Relaxed structures from a DFT study of the reaction O-H* + (O)2Hf(C5H5)(NMe2)* → (O)3Hf(C5H5)* + HNMe2 (later ligand exchange; following O-H* + HfCp(NMe2)3 → O-Hf(C5H5)(NMe2)2* + HNMe2 and then O-H* + O-Hf(C5H5)(NMe2)2* → (O)2Hf(C5H5)(NMe2)* + HNMe2; the grafted Hf is bonded to two O of the surface) on amorphous SiO2 with 4.1 OH per nm²

They can include metastable forms and reference structures, such as a clean host or a free molecule. Learned potentials proposed many of the starting structures, and made any amorphous part.

A slab (C7H21HfNO60Si29), relaxed in r2SCAN+rVV10 with the first 34 atoms held:
119
Lattice="12.0481 0 0 -0.1842 12.0409 0 0 0 25" pbc="T T F"
H 6.495 8.504 6
H 1.397 2.37 6.221
H 5.891 4.253 6.189
H 11.44 11.547 6.236
O 0.269 11.59 6.618
O 0.771 2.226 6.933
O 8.161 3.645 7.092
H 10.634 4.226 7.212
Si 6.606 3.958 7.436
Si 6.571 8.685 7.449
Si 0.771 0.764 7.654
O 7.192 10.182 7.744
H 2.94 4.14 7.884
Si 9.444 3.98 8.027
O 5.941 2.668 8.148
O 7.549 7.546 8.092
O 5.076 8.57 8.086
O 2.237 0.405 8.21
O 6.488 5.182 8.481
O 9.145 0.083 8.704
O 11.695 0.874 8.784
O 9.067 5.368 8.81
O 3.884 10.753 8.875
O 9.703 2.679 8.951
Si 7.654 6.183 8.968
Si 7.948 10.878 9
Si 3.326 0.06 9.346
Si 10.2 1.178 9.301
Si 4.285 9.267 9.312
O 8.806 9.659 9.647
O 2.968 8.441 9.835
O 6.863 11.426 10.101
O 5.329 9.28 10.562
O 2.308 11.819 10.685
Si 3.021 4.291 9.319
O 3.038 5.889 9.423
O 4.467 1.164 9.657
Si 5.358 2.514 9.664
O 4.385 3.749 9.988
O 1.815 3.569 10.125
O 7.324 6.412 10.538
Si 2.855 7.007 10.54
O 6.507 2.615 10.81
O 10.338 1.105 10.899
O 1.392 6.751 11.194
Si 9.167 9.493 11.241
O 11.721 3.299 11.485
Si 1.29 3.296 11.635
O 4.127 7.015 11.56
O 10.612 10.052 11.647
O 9.004 3.216 11.701
O 8.988 7.969 11.717
Si 7.076 11.506 11.709
Si 10.421 2.418 11.852
Si 4.954 8.386 11.903
Si 7.595 2.448 11.998
Si 7.653 7.078 11.967
Si 1.992 0.257 12.142
O 7.945 0.873 12.051
O 8.118 10.356 12.115
O 1.915 1.895 12.205
O 0.327 11.752 12.398
O 6.394 7.976 12.492
O 1.713 4.559 12.594
Si 1.164 6.1 12.665
O 5.818 11.352 12.718
O 3.968 9.234 12.854
Si 11.381 10.621 12.954
O 7.948 6.052 13.177
O 11.699 6.092 13.242
O 2.734 11.578 13.27
O 10.646 1.939 13.356
O 7.133 2.801 13.511
O 1.933 7.185 13.61
O 0.094 9.322 13.556
Si 3.338 10.23 13.961
O 10.452 11.394 14.069
Si 1.121 8.376 14.395
Si 5.901 11.312 14.37
Si 10.311 0.902 14.545
H 3.088 2.104 14.694
Si 8.269 6.463 14.73
H 8.002 10.613 14.692
O 8.723 1.011 14.849
Si 11.238 6.364 14.799
O 9.781 7.055 14.778
O 6.18 0.773 14.924
Si 7.343 1.895 14.87
O 2.263 9.421 14.882
O 7.099 10.33 14.877
O 4.535 10.682 14.935
H 3.059 4.555 15.027
H 7.101 8.39 15.09
O 0.212 7.501 15.434
O 7.196 7.466 15.365
H 1.861 1.11 15.498
C 2.497 1.99 15.61
O 11.198 4.955 15.588
O 8.296 5.122 15.666
O 11.168 1.465 15.78
N 1.691 3.176 15.845
H 9.214 4.876 15.865
C 2.518 4.367 15.962
H 7.452 3.743 16.068
O 7.22 2.8 16.182
H 1.911 5.252 16.176
H 3.202 1.808 16.433
Hf 11.831 3.226 16.451
H 3.262 4.266 16.764
H 9.585 4.655 18.283
H 9.618 1.98 18.394
C 10.457 4.037 18.442
C 10.471 2.63 18.52
C 11.788 4.502 18.597
H 0.057 5.534 18.567
C 11.811 2.216 18.716
H 0.106 1.195 18.788
C 0.578 3.375 18.777
H 1.647 3.395 18.926

A slab (C5H14HfO60Si29), relaxed in r2SCAN+rVV10 with the first 34 atoms held:
109
Lattice="12.0481 0 0 -0.1842 12.0409 0 0 0 25" pbc="T T F"
H 6.495 8.504 6
H 1.397 2.37 6.221
H 5.891 4.253 6.189
H 11.44 11.547 6.236
O 0.269 11.59 6.618
O 0.771 2.226 6.933
O 8.161 3.645 7.092
H 10.634 4.226 7.212
Si 6.606 3.958 7.436
Si 6.571 8.685 7.449
Si 0.771 0.764 7.654
O 7.192 10.182 7.744
H 2.94 4.14 7.884
Si 9.444 3.98 8.027
O 5.941 2.668 8.148
O 7.549 7.546 8.092
O 5.076 8.57 8.086
O 2.237 0.405 8.21
O 6.488 5.182 8.481
O 9.145 0.083 8.704
O 11.695 0.874 8.784
O 9.067 5.368 8.81
O 3.884 10.753 8.875
O 9.703 2.679 8.951
Si 7.654 6.183 8.968
Si 7.948 10.878 9
Si 3.326 0.06 9.346
Si 10.2 1.178 9.301
Si 4.285 9.267 9.312
O 8.806 9.659 9.647
O 2.968 8.441 9.835
O 6.863 11.426 10.101
O 5.329 9.28 10.562
O 2.308 11.819 10.685
Si 3.019 4.304 9.318
O 3.053 5.9 9.425
O 4.465 1.162 9.651
Si 5.346 2.514 9.651
O 4.376 3.746 9.988
O 1.802 3.611 10.127
O 7.34 6.437 10.531
Si 2.858 7.012 10.546
O 6.52 2.608 10.758
O 10.325 1.113 10.898
O 1.391 6.763 11.191
Si 9.144 9.509 11.253
O 11.71 3.317 11.466
Si 1.278 3.327 11.635
O 4.125 7.022 11.572
O 8.988 3.227 11.687
O 10.56 10.132 11.668
Si 7.049 11.525 11.707
Si 10.41 2.437 11.835
O 8.997 7.987 11.755
Si 4.98 8.377 11.916
Si 7.577 2.463 11.965
Si 7.696 7.041 11.98
Si 1.982 0.288 12.132
O 7.932 0.886 12.063
O 8.063 10.345 12.125
O 1.924 1.928 12.188
O 0.295 11.834 12.386
O 6.404 7.888 12.531
O 1.673 4.588 12.609
Si 1.138 6.136 12.668
O 5.78 11.383 12.695
O 4.014 9.236 12.882
Si 11.343 10.722 12.96
O 8.066 5.9 13.06
O 11.67 6.152 13.248
O 2.717 11.586 13.247
O 10.639 1.963 13.334
O 7.014 2.868 13.426
O 0.081 9.43 13.538
O 1.881 7.242 13.615
Si 3.345 10.258 13.954
O 10.407 11.485 14.088
H 7.873 10.354 14.288
Si 1.085 8.464 14.375
Si 5.88 11.364 14.352
Si 10.218 0.987 14.544
Si 8.554 5.641 14.589
O 8.632 1.191 14.841
Si 7.214 2.006 14.811
O 6.102 0.84 14.868
O 9.148 4.177 14.939
Si 11.339 6.359 14.854
O 2.258 9.462 14.869
O 7.104 10.441 14.86
O 4.517 10.736 14.939
O 9.749 6.693 14.952
H 6.598 6.461 15.364
O 0.131 7.652 15.418
O 11.726 5 15.634
O 7.268 5.809 15.585
O 10.978 1.665 15.798
H 6.957 3.887 15.982
O 6.927 2.928 16.1
Hf 10.512 3.563 16.25
H 8.159 4.874 17.844
C 9.073 4.363 18.102
H 8.445 2.227 18.169
H 10.557 6.021 18.204
C 9.226 2.963 18.288
C 10.333 4.97 18.304
C 10.578 2.712 18.609
C 11.268 3.947 18.601
H 11.019 1.739 18.763
H 0.277 4.087 18.773

A slab (C5H14HfO60Si29), relaxed in r2SCAN+rVV10 with the first 34 atoms held:
109
Lattice="12.0481 0 0 -0.1842 12.0409 0 0 0 25" pbc="T T F"
H 6.495 8.504 6
H 1.397 2.37 6.221
H 5.891 4.253 6.189
H 11.44 11.547 6.236
O 0.269 11.59 6.618
O 0.771 2.226 6.933
O 8.161 3.645 7.092
H 10.634 4.226 7.212
Si 6.606 3.958 7.436
Si 6.571 8.685 7.449
Si 0.771 0.764 7.654
O 7.192 10.182 7.744
H 2.94 4.14 7.884
Si 9.444 3.98 8.027
O 5.941 2.668 8.148
O 7.549 7.546 8.092
O 5.076 8.57 8.086
O 2.237 0.405 8.21
O 6.488 5.182 8.481
O 9.145 0.083 8.704
O 11.695 0.874 8.784
O 9.067 5.368 8.81
O 3.884 10.753 8.875
O 9.703 2.679 8.951
Si 7.654 6.183 8.968
Si 7.948 10.878 9
Si 3.326 0.06 9.346
Si 10.2 1.178 9.301
Si 4.285 9.267 9.312
O 8.806 9.659 9.647
O 2.968 8.441 9.835
O 6.863 11.426 10.101
O 5.329 9.28 10.562
O 2.308 11.819 10.685
Si 3.024 4.307 9.318
O 3.063 5.902 9.425
Si 5.346 2.513 9.649
O 4.465 1.162 9.652
O 4.379 3.746 9.99
O 1.807 3.615 10.129
O 7.344 6.432 10.532
Si 2.861 7.013 10.547
O 6.522 2.601 10.755
O 10.324 1.111 10.898
O 1.391 6.759 11.186
Si 9.134 9.5 11.255
O 11.713 3.315 11.457
Si 1.28 3.329 11.634
O 4.123 7.026 11.578
O 8.993 3.227 11.674
O 10.542 10.14 11.673
Si 7.046 11.527 11.706
Si 10.415 2.438 11.829
O 8.998 7.98 11.759
Si 4.987 8.375 11.92
Si 7.586 2.463 11.952
Si 7.7 7.024 11.99
Si 1.975 0.289 12.128
O 7.935 0.885 12.07
O 8.041 10.331 12.126
O 1.925 1.93 12.189
O 0.285 11.842 12.372
O 6.414 7.891 12.521
O 1.663 4.59 12.614
Si 1.128 6.139 12.663
O 5.769 11.408 12.69
O 4.029 9.244 12.889
Si 11.339 10.728 12.956
O 8.081 5.877 13.053
O 11.656 6.163 13.232
O 2.701 11.582 13.245
O 10.641 1.969 13.33
O 7.026 2.877 13.416
O 0.086 9.441 13.527
O 1.871 7.245 13.609
Si 3.341 10.258 13.953
O 10.417 11.494 14.092
H 7.742 10.186 14.195
Si 5.868 11.387 14.344
Si 1.078 8.466 14.37
Si 10.235 0.993 14.543
Si 8.518 5.627 14.606
Si 7.235 2.013 14.784
Si 11.315 6.365 14.837
O 6.097 0.869 14.875
O 8.649 1.223 14.86
O 9.131 4.147 14.923
O 2.256 9.459 14.869
O 7.128 10.524 14.854
O 4.501 10.774 14.937
O 9.727 6.676 14.957
O 0.108 7.66 15.403
O 11.723 5.004 15.609
O 7.253 5.907 15.578
O 10.998 1.673 15.794
H 6.786 5.094 15.806
O 6.914 2.986 16.066
Hf 10.509 3.574 16.224
H 6.204 2.623 16.603
H 8.086 4.737 17.811
C 9.032 4.297 18.082
H 10.384 6.062 18.134
H 8.579 2.113 18.193
C 9.293 2.917 18.291
C 10.245 4.999 18.26
C 10.663 2.773 18.605
C 11.256 4.055 18.571
H 0.252 4.281 18.73
H 11.175 1.838 18.77

A slab (C5H14HfO60Si29), relaxed in r2SCAN+rVV10 with the first 34 atoms held:
109
Lattice="12.0481 0 0 -0.1842 12.0409 0 0 0 25" pbc="T T F"
H 6.495 8.504 6
H 1.397 2.37 6.221
H 5.891 4.253 6.189
H 11.44 11.547 6.236
O 0.269 11.59 6.618
O 0.771 2.226 6.933
O 8.161 3.645 7.092
H 10.634 4.226 7.212
Si 6.606 3.958 7.436
Si 6.571 8.685 7.449
Si 0.771 0.764 7.654
O 7.192 10.182 7.744
H 2.94 4.14 7.884
Si 9.444 3.98 8.027
O 5.941 2.668 8.148
O 7.549 7.546 8.092
O 5.076 8.57 8.086
O 2.237 0.405 8.21
O 6.488 5.182 8.481
O 9.145 0.083 8.704
O 11.695 0.874 8.784
O 9.067 5.368 8.81
O 3.884 10.753 8.875
O 9.703 2.679 8.951
Si 7.654 6.183 8.968
Si 7.948 10.878 9
Si 3.326 0.06 9.346
Si 10.2 1.178 9.301
Si 4.285 9.267 9.312
O 8.806 9.659 9.647
O 2.968 8.441 9.835
O 6.863 11.426 10.101
O 5.329 9.28 10.562
O 2.308 11.819 10.685
Si 3.012 4.293 9.318
O 3.028 5.89 9.437
O 4.47 1.166 9.662
Si 5.353 2.523 9.66
O 4.377 3.754 9.984
O 1.811 3.559 10.12
O 7.32 6.402 10.539
Si 2.845 7.012 10.55
O 6.513 2.673 10.789
O 10.366 1.112 10.893
O 1.385 6.756 11.209
Si 9.139 9.503 11.258
O 11.728 3.315 11.49
Si 1.295 3.292 11.634
O 4.111 7.034 11.578
O 9.031 3.228 11.732
O 8.975 7.971 11.715
O 10.558 10.07 11.733
Si 7.067 11.531 11.711
O 7.986 0.894 11.901
Si 10.446 2.412 11.856
Si 4.953 8.396 11.912
Si 7.611 2.453 11.952
Si 7.647 7.076 11.962
Si 1.982 0.252 12.137
O 8.059 10.341 12.125
O 1.903 1.887 12.209
O 0.325 11.717 12.339
O 6.388 7.964 12.495
O 1.728 4.55 12.592
Si 1.168 6.084 12.674
O 5.844 11.49 12.783
O 4.015 9.27 12.885
Si 11.427 10.603 12.992
O 7.949 6.056 13.182
O 11.702 6.071 13.247
O 10.701 1.89 13.342
O 2.7 11.571 13.28
O 7.119 2.717 13.477
O 0.136 9.28 13.541
O 1.953 7.149 13.628
Si 3.328 10.243 13.984
O 10.662 11.402 14.211
Si 1.138 8.334 14.413
Si 5.878 11.384 14.438
O 8.665 0.682 14.489
Si 10.282 0.874 14.524
Si 8.285 6.501 14.718
Si 7.491 1.787 14.788
Si 11.218 6.324 14.802
O 9.784 7.084 14.785
H 7.925 10.639 14.77
O 2.279 9.388 14.896
O 7.025 10.328 14.927
O 4.489 10.771 14.964
O 6.216 0.826 15.079
H 7.084 8.409 15.121
O 0.212 7.45 15.436
O 7.206 7.48 15.378
O 11.063 4.901 15.537
H 7.591 4.506 15.609
O 8.334 5.132 15.646
O 10.653 1.722 15.846
O 8.005 2.732 15.962
Hf 9.875 3.51 16.409
H 0.143 4.44 18.293
H 10.011 5.998 18.323
C 11.177 4.105 18.448
C 10.026 4.927 18.46
H 11.397 1.895 18.588
C 10.758 2.763 18.604
C 8.896 4.092 18.619
H 7.866 4.414 18.627
C 9.348 2.754 18.711
H 8.722 1.879 18.792

A slab (C5H14HfO60Si29), relaxed in r2SCAN+rVV10 with the first 34 atoms held:
109
Lattice="12.0481 0 0 -0.1842 12.0409 0 0 0 25" pbc="T T F"
H 6.495 8.504 6
H 1.397 2.37 6.221
H 5.891 4.253 6.189
H 11.44 11.547 6.236
O 0.269 11.59 6.618
O 0.771 2.226 6.933
O 8.161 3.645 7.092
H 10.634 4.226 7.212
Si 6.606 3.958 7.436
Si 6.571 8.685 7.449
Si 0.771 0.764 7.654
O 7.192 10.182 7.744
H 2.94 4.14 7.884
Si 9.444 3.98 8.027
O 5.941 2.668 8.148
O 7.549 7.546 8.092
O 5.076 8.57 8.086
O 2.237 0.405 8.21
O 6.488 5.182 8.481
O 9.145 0.083 8.704
O 11.695 0.874 8.784
O 9.067 5.368 8.81
O 3.884 10.753 8.875
O 9.703 2.679 8.951
Si 7.654 6.183 8.968
Si 7.948 10.878 9
Si 3.326 0.06 9.346
Si 10.2 1.178 9.301
Si 4.285 9.267 9.312
O 8.806 9.659 9.647
O 2.968 8.441 9.835
O 6.863 11.426 10.101
O 5.329 9.28 10.562
O 2.308 11.819 10.685
Si 3.018 4.304 9.318
O 3.05 5.9 9.423
O 4.464 1.163 9.652
Si 5.346 2.515 9.65
O 4.375 3.747 9.988
O 1.801 3.61 10.128
O 7.342 6.437 10.532
Si 2.858 7.012 10.546
O 6.519 2.613 10.758
O 10.326 1.113 10.898
O 1.392 6.763 11.194
Si 9.148 9.511 11.252
O 11.712 3.317 11.47
Si 1.281 3.326 11.637
O 4.127 7.02 11.57
O 8.989 3.229 11.683
O 10.568 10.13 11.664
Si 7.054 11.522 11.708
Si 10.41 2.438 11.834
O 9.001 7.987 11.753
Si 4.982 8.375 11.915
Si 7.577 2.465 11.963
Si 7.7 7.043 11.98
Si 1.985 0.287 12.134
O 7.928 0.889 12.06
O 8.074 10.352 12.122
O 1.927 1.928 12.19
O 0.299 11.835 12.396
O 6.405 7.886 12.529
O 1.676 4.588 12.611
Si 1.14 6.136 12.671
O 5.788 11.376 12.7
O 4.012 9.233 12.879
Si 11.344 10.72 12.96
O 8.071 5.903 13.061
O 2.724 11.586 13.247
O 10.635 1.963 13.334
O 11.674 6.151 13.253
O 7.021 2.874 13.426
O 0.081 9.429 13.542
O 1.884 7.243 13.616
Si 3.35 10.256 13.952
O 10.402 11.481 14.089
Si 1.088 8.465 14.378
Si 5.884 11.366 14.357
Si 10.215 0.987 14.541
H 7.966 10.535 14.49
Si 8.558 5.642 14.588
O 8.624 1.169 14.833
Si 7.214 2.004 14.806
O 6.092 0.849 14.856
O 9.154 4.178 14.937
Si 11.342 6.36 14.859
O 2.261 9.464 14.869
O 7.098 10.446 14.893
O 4.525 10.725 14.938
O 9.753 6.695 14.954
H 6.612 6.471 15.378
O 0.135 7.654 15.421
O 11.73 5.003 15.641
O 7.273 5.806 15.587
O 10.966 1.666 15.8
H 6.959 3.882 15.976
O 6.947 2.924 16.101
Hf 10.513 3.567 16.253
H 8.089 4.736 17.859
C 9.04 4.293 18.11
H 8.567 2.119 18.212
H 10.4 6.056 18.18
C 9.294 2.91 18.311
C 10.255 4.991 18.291
C 10.663 2.762 18.623
C 11.262 4.043 18.594
H 11.175 1.826 18.788
H 0.26 4.261 18.751
